Relaxed structures from a DFT study of CH3NH2 adsorbed on Ru(0001)

They can include metastable forms and reference structures, such as a clean host or a free molecule. Learned potentials proposed many of the starting structures, and made any amorphous part.

A slab (CH5NRu64), relaxed in rev-vdW-DF2 with the first 32 atoms held:
71
Lattice="10.8425 0 0 -5.4212 9.3898 0 0 0 22.5" pbc="T T F"
Ru 0 1.565 6
Ru 2.711 1.565 6
Ru 5.421 1.565 6
Ru 8.132 1.565 6
Ru -1.355 3.912 6
Ru 1.355 3.912 6
Ru 4.066 3.912 6
Ru 6.777 3.912 6
Ru -2.711 6.26 6
Ru 0 6.26 6
Ru 2.711 6.26 6
Ru 5.421 6.26 6
Ru -4.066 8.607 6
Ru -1.355 8.607 6
Ru 1.355 8.607 6
Ru 4.066 8.607 6
Ru 1.355 0.783 8.138
Ru 4.066 0.783 8.138
Ru 6.777 0.783 8.138
Ru 9.487 0.783 8.138
Ru 0 3.13 8.138
Ru 2.711 3.13 8.138
Ru 5.421 3.13 8.138
Ru 8.132 3.13 8.138
Ru -1.355 5.477 8.138
Ru 1.355 5.477 8.138
Ru 4.066 5.477 8.138
Ru 6.777 5.477 8.138
Ru -2.711 7.825 8.138
Ru 0 7.825 8.138
Ru 2.711 7.825 8.138
Ru 5.421 7.825 8.138
Ru 0.006 1.56 10.264
Ru 2.719 1.561 10.271
Ru 5.429 1.559 10.262
Ru 8.139 1.56 10.27
Ru -1.348 3.909 10.27
Ru 1.362 3.91 10.27
Ru 4.074 3.909 10.269
Ru 6.782 3.91 10.268
Ru -2.702 6.256 10.26
Ru 0.007 6.256 10.271
Ru 2.716 6.256 10.263
Ru 5.429 6.255 10.269
Ru -4.058 8.602 10.271
Ru -1.348 8.603 10.271
Ru 1.363 8.604 10.268
Ru 4.072 8.603 10.27
Ru 1.362 0.777 12.332
Ru 4.058 0.803 12.326
Ru 6.789 0.805 12.326
Ru 9.489 0.78 12.331
Ru 0.002 3.132 12.332
Ru 2.717 3.131 12.335
Ru 5.424 3.12 12.334
Ru 8.132 3.13 12.333
Ru -1.364 5.451 12.325
Ru 1.369 5.453 12.326
Ru 4.064 5.478 12.334
Ru 6.788 5.481 12.336
Ru -2.733 7.822 12.325
Ru 2.737 7.818 12.324
Ru 5.425 7.82 12.334
Ru 0.009 7.825 12.397
N -0.06 7.791 14.604
H -0.256 6.811 14.836
H -0.906 8.321 14.843
H 1.988 7.71 15.119
H 1.268 9.339 15.158
C 1.091 8.281 15.398
H 0.905 8.171 16.478

A slab (CH5NRu64), relaxed in rev-vdW-DF2 with the first 32 atoms held:
71
Lattice="10.8425 0 0 -5.4212 9.3898 0 0 0 22.5" pbc="T T F"
Ru 0 1.565 6
Ru 2.711 1.565 6
Ru 5.421 1.565 6
Ru 8.132 1.565 6
Ru -1.355 3.912 6
Ru 1.355 3.912 6
Ru 4.066 3.912 6
Ru 6.777 3.912 6
Ru -2.711 6.26 6
Ru 0 6.26 6
Ru 2.711 6.26 6
Ru 5.421 6.26 6
Ru -4.066 8.607 6
Ru -1.355 8.607 6
Ru 1.355 8.607 6
Ru 4.066 8.607 6
Ru 1.355 0.783 8.138
Ru 4.066 0.783 8.138
Ru 6.777 0.783 8.138
Ru 9.487 0.783 8.138
Ru 0 3.13 8.138
Ru 2.711 3.13 8.138
Ru 5.421 3.13 8.138
Ru 8.132 3.13 8.138
Ru -1.355 5.477 8.138
Ru 1.355 5.477 8.138
Ru 4.066 5.477 8.138
Ru 6.777 5.477 8.138
Ru -2.711 7.825 8.138
Ru 0 7.825 8.138
Ru 2.711 7.825 8.138
Ru 5.421 7.825 8.138
Ru 0.006 1.56 10.27
Ru 2.718 1.562 10.264
Ru 5.429 1.561 10.27
Ru 8.14 1.559 10.26
Ru -1.35 3.909 10.267
Ru 1.363 3.909 10.271
Ru 4.073 3.91 10.27
Ru 6.785 3.908 10.269
Ru -2.704 6.255 10.269
Ru 0.009 6.256 10.262
Ru 2.717 6.255 10.268
Ru 5.427 6.257 10.263
Ru -4.061 8.602 10.27
Ru -1.347 8.602 10.271
Ru 1.362 8.603 10.271
Ru 4.073 8.603 10.271
Ru 1.355 0.78 12.332
Ru 4.074 0.779 12.332
Ru 6.768 0.803 12.324
Ru 9.505 0.803 12.326
Ru 0 3.129 12.333
Ru 2.714 3.129 12.331
Ru 5.427 3.13 12.334
Ru 8.135 3.119 12.335
Ru -1.346 5.48 12.334
Ru 1.343 5.455 12.326
Ru 4.085 5.459 12.325
Ru 6.774 5.479 12.334
Ru -2.708 7.819 12.335
Ru -0.022 7.823 12.326
Ru 5.449 7.824 12.326
Ru 2.714 7.817 12.397
N 2.717 7.897 14.603
H 3.551 8.448 14.837
H 1.907 8.482 14.838
H 3.569 6.039 15.141
H 1.788 6.076 15.139
C 2.691 6.648 15.399
H 2.694 6.863 16.479
